Relaxed structures: P-3m1 La2O3(0001) on Cmcm KCuO2(010)

7 cells of La2O3(0001) on 4 of KCuO2(010), with [1-100] along [10-1]; the film is strained by +2.1% and −2.4% in the plane and +0.5% along its normal. The learned potential PET-MAD placed the film on the substrate, for up to three pairs of terminations. DFT then relaxed up to 6 Å on each side of the interface, with the rest of the substrate held and the rest of the film rigid, and the same atoms of each slab alone.

The interface (32 Cu, 32 K, 42 La and 127 O atoms), relaxed in r2SCAN+rVV10:
233
Lattice="4.301 5.4063 0 -8.6021 10.8126 0 0 0 53.76" pbc="T T F"
K -2.145 6.758 6.653
K 2.156 6.758 6.653
K -6.446 12.165 6.653
K -2.145 12.165 6.653
O 0.006 0.027 7.568
O 0.005 2.677 7.569
O -4.295 5.434 7.568
O 0.006 5.434 7.568
O -4.296 8.083 7.569
O 0.005 8.083 7.569
O -4.295 10.84 7.568
O -4.296 13.489 7.569
Cu 0.002 4.055 8.749
Cu -4.299 9.462 8.749
Cu 0.003 9.462 8.749
Cu -4.299 14.868 8.749
Cu 0.002 1.351 8.821
Cu -4.299 6.758 8.821
Cu 0.002 6.758 8.821
Cu -4.299 12.164 8.821
O -0.002 2.732 10
O 0.001 5.377 10.001
O -4.303 8.139 10
O -0.002 8.139 10
O -4.3 10.783 10.001
O 0.001 10.783 10.001
O -4.303 13.545 10
O -4.3 16.189 10.001
K -2.145 4.053 11.087
K 2.156 4.053 11.087
K -6.446 9.459 11.087
K -2.145 9.459 11.087
K 0 1.352 12.252
K -4.301 6.758 12.252
K 0 6.758 12.252
K -4.301 12.164 12.252
O -2.151 5.432 13.342
O 2.151 5.432 13.342
O -2.15 8.084 13.342
O 2.151 8.084 13.342
O -6.452 10.838 13.342
O -2.151 10.838 13.342
O -6.452 13.49 13.342
O -2.151 13.49 13.342
Cu -2.151 4.055 14.536
Cu 2.151 4.055 14.536
Cu -6.452 9.461 14.536
Cu -2.151 9.461 14.536
Cu -2.151 6.758 14.595
Cu 2.151 6.758 14.595
Cu -6.452 12.164 14.595
Cu -2.151 12.164 14.595
O -2.151 2.729 15.789
O 2.151 2.729 15.789
O -2.151 5.381 15.789
O 2.151 5.381 15.789
O -6.452 8.135 15.789
O -2.151 8.135 15.789
O -6.452 10.787 15.789
O -2.151 10.787 15.789
K 0 4.055 16.879
K -4.301 9.461 16.879
K 0 9.461 16.879
K -4.301 14.867 16.879
K -2.151 6.758 18.047
K 2.151 6.758 18.047
K -6.452 12.164 18.047
K -2.151 12.164 18.047
O 0 0.025 19.137
O 0 2.678 19.137
O -4.301 5.432 19.137
O 0 5.432 19.137
O -4.301 8.084 19.137
O 0 8.084 19.137
O -4.301 10.838 19.137
O -4.301 13.49 19.137
Cu 0 4.055 20.331
Cu -4.301 9.461 20.331
Cu 0 9.461 20.331
Cu -4.301 14.867 20.331
Cu 0 1.352 20.39
Cu -4.301 6.758 20.39
Cu 0 6.758 20.39
Cu -4.301 12.164 20.39
O 0 2.729 21.584
O 0 5.381 21.584
O -4.301 8.135 21.584
O 0 8.135 21.584
O -4.301 10.787 21.584
O 0 10.787 21.584
O -4.301 13.541 21.584
O -4.301 16.193 21.584
K -2.151 4.055 22.674
K 2.151 4.055 22.674
K -6.452 9.461 22.674
K -2.151 9.461 22.674
K 0.001 1.34 23.806
K -4.285 6.778 23.82
K -0.042 6.767 23.843
K -4.262 12.157 23.881
O -2.09 2.689 24.841
O 2.077 5.427 24.844
O -2.232 5.483 24.926
O -6.457 13.462 24.884
O -2.172 8.135 25.025
O -6.482 10.782 24.954
O -2.012 10.841 25.038
O -2.108 13.454 25.012
Cu 2.069 4.057 26.044
Cu -2.123 4.055 26.053
Cu 2.185 6.757 26.076
Cu -2.228 6.753 26.227
Cu -6.443 9.445 26.175
Cu -2.005 9.466 26.23
Cu -6.503 12.167 26.155
Cu -1.97 12.164 26.275
O -1.92 2.706 27.241
O 2.094 2.749 27.302
O -2.243 5.328 27.348
O 2.034 5.405 27.27
O -2.195 8.124 27.437
O -6.531 10.809 27.354
O -6.276 8.128 27.49
O -1.807 10.816 27.509
K -4.216 9.911 28.116
K -4.435 15.095 28.319
K -0.045 4.147 28.403
K 0.177 8.615 28.358
La -1.382 12.133 29.662
O -4.224 8.49 30.334
O -0.924 6.228 30.543
O -0.469 10.128 30.5
O -3.539 12.327 30.498
O -1.626 2.477 30.633
O -7.332 10.737 30.648
O 2.061 3.91 30.759
La -1.99 8.283 31.234
La 0.597 2.092 31.326
La -2.468 4.581 31.325
La 1.29 6.072 31.324
La -5.054 10.497 31.374
La -4.288 14.378 31.529
O 3.456 5.766 32.811
O -2.933 6.524 32.771
O 0.408 8.01 32.804
O -3.013 9.944 32.787
O -5.79 12.519 32.786
O -0.261 4.121 32.853
O -6.421 8.984 32.868
La -1.675 2.286 34.325
La 1.97 3.807 34.333
La -1.055 6.125 34.33
La -4.159 8.381 34.272
La -0.475 9.915 34.301
La -3.52 12.22 34.313
La -7.204 10.752 34.365
O -1.302 12.007 34.94
O -4.365 14.343 34.917
O 0.574 2.07 35.008
O -2.541 4.373 34.984
O 1.222 5.903 34.99
O -1.875 8.233 35.025
O -4.946 10.53 35.026
O -1.685 2.222 36.774
O 2.002 3.767 36.774
O -1.07 6.084 36.774
O -4.142 8.401 36.774
O -0.456 9.945 36.774
O -7.215 10.718 36.774
O -3.528 12.262 36.774
La 0.571 2.017 37.435
La -2.501 4.334 37.435
La 1.185 5.878 37.435
La -1.887 8.195 37.435
La -4.959 10.512 37.435
La -1.272 12.057 37.435
La -4.345 14.374 37.435
O -0.251 4.037 38.938
O 3.435 5.582 38.938
O -3.323 6.354 38.938
O 0.363 7.899 38.938
O -6.396 8.671 38.938
O -2.709 10.216 38.938
O -5.781 12.533 38.938
La -1.684 2.207 40.437
La 2.003 3.752 40.437
La -1.069 6.069 40.437
La -4.142 8.386 40.437
La -0.455 9.93 40.437
La -7.214 10.703 40.437
La -3.527 12.247 40.437
O 0.569 1.999 41.1
O -2.503 4.316 41.1
O 1.183 5.861 41.1
O -1.889 8.178 41.1
O -4.961 10.495 41.1
O -1.274 12.04 41.1
O -4.346 14.357 41.1
O -1.684 2.194 42.864
O 2.003 3.739 42.864
O -1.069 6.056 42.864
O -4.141 8.373 42.864
O -0.455 9.917 42.864
O -7.214 10.69 42.864
O -3.527 12.234 42.864
La 0.568 1.987 43.54
La -2.504 4.304 43.54
La 1.182 5.849 43.54
La -1.89 8.166 43.54
La -4.962 10.483 43.54
La -1.276 12.027 43.54
La -4.348 14.344 43.54
O -0.248 3.98 45.042
O 3.438 5.525 45.042
O -3.32 6.297 45.042
O 0.366 7.842 45.042
O -6.392 8.614 45.042
O -2.706 10.159 45.042
O -5.778 12.476 45.042
La 1.989 3.609 46.588
La -1.083 5.926 46.588
La 2.604 7.47 46.588
La -4.155 8.243 46.588
La -0.468 9.787 46.588
La -7.227 10.56 46.588
La -3.54 12.104 46.588
O 0.559 1.854 47.217
O -2.514 4.171 47.217
O 1.173 5.715 47.217
O -1.899 8.032 47.217
O -4.971 10.349 47.217
O -1.285 11.894 47.217
O -4.357 14.211 47.217

The strained slab of P-3m1 La2O3(0001) alone (42 La and 63 O atoms), relaxed in r2SCAN+rVV10:
105
Lattice="4.301 5.4063 0 -8.6021 10.8126 0 0 0 30.24" pbc="T T F"
O -1.644 2.364 6.896
O 2.044 3.914 6.921
O -1.024 6.23 6.917
O -4.095 8.545 6.92
O -0.416 10.089 6.896
O -7.17 10.86 6.901
O -3.488 12.409 6.906
La 0.608 2.147 7.519
La -2.462 4.467 7.517
La 1.228 6.018 7.524
La -1.84 8.332 7.524
La -4.92 10.645 7.52
La -1.238 12.186 7.519
La -4.304 14.511 7.522
O -0.228 4.095 9.045
O 3.486 5.666 9.035
O -3.289 6.412 9.045
O 0.406 7.983 9.033
O -6.358 8.745 9.041
O -2.659 10.305 9.038
O -5.75 12.599 9.043
La -1.65 2.244 10.537
La 2.032 3.781 10.536
La -1.043 6.098 10.537
La -4.113 8.416 10.536
La -0.422 9.966 10.537
La -7.182 10.737 10.537
La -3.495 12.28 10.537
O 0.603 2.031 11.204
O -2.47 4.347 11.205
O 1.215 5.89 11.191
O -1.857 8.208 11.193
O -4.926 10.523 11.198
O -1.241 12.073 11.202
O -4.316 14.387 11.196
O -1.652 2.22 12.984
O 2.034 3.765 12.984
O -1.038 6.082 12.984
O -4.11 8.399 12.984
O -0.423 9.943 12.984
O -7.182 10.716 12.984
O -3.496 12.26 12.984
La 0.604 2.015 13.645
La -2.469 4.332 13.645
La 1.218 5.877 13.645
La -1.854 8.194 13.645
La -4.926 10.511 13.645
La -1.24 12.055 13.645
La -4.312 14.372 13.645
O -0.219 4.035 15.148
O 3.468 5.58 15.148
O -3.291 6.353 15.148
O 0.396 7.897 15.148
O -6.363 8.669 15.148
O -2.676 10.214 15.148
O -5.749 12.531 15.148
La -1.651 2.205 16.647
La 2.035 3.75 16.647
La -1.037 6.067 16.647
La -4.109 8.384 16.647
La -0.423 9.928 16.647
La -7.181 10.701 16.647
La -3.495 12.245 16.647
O 0.602 1.997 17.31
O -2.471 4.314 17.31
O 1.216 5.859 17.31
O -1.856 8.176 17.31
O -4.928 10.493 17.31
O -1.242 12.038 17.31
O -4.314 14.355 17.31
O -1.651 2.192 19.074
O 2.035 3.737 19.074
O -1.037 6.054 19.074
O -4.109 8.371 19.074
O -0.422 9.915 19.074
O -7.181 10.688 19.074
O -3.495 12.232 19.074
La 0.6 1.985 19.75
La -2.472 4.302 19.75
La 1.215 5.847 19.75
La -1.857 8.164 19.75
La -4.93 10.481 19.75
La -1.243 12.025 19.75
La -4.315 14.342 19.75
O -0.216 3.978 21.252
O 3.471 5.523 21.252
O -3.288 6.295 21.252
O 0.399 7.84 21.252
O -6.36 8.612 21.252
O -2.673 10.157 21.252
O -5.745 12.474 21.252
La 2.022 3.607 22.797
La -1.05 5.924 22.797
La 2.636 7.468 22.797
La -4.122 8.241 22.797
La -0.436 9.785 22.797
La -7.194 10.558 22.797
La -3.508 12.102 22.797
O 0.591 1.852 23.427
O -2.481 4.169 23.427
O 1.206 5.713 23.427
O -1.867 8.03 23.427
O -4.939 10.347 23.427
O -1.252 11.892 23.427
O -4.324 14.209 23.427
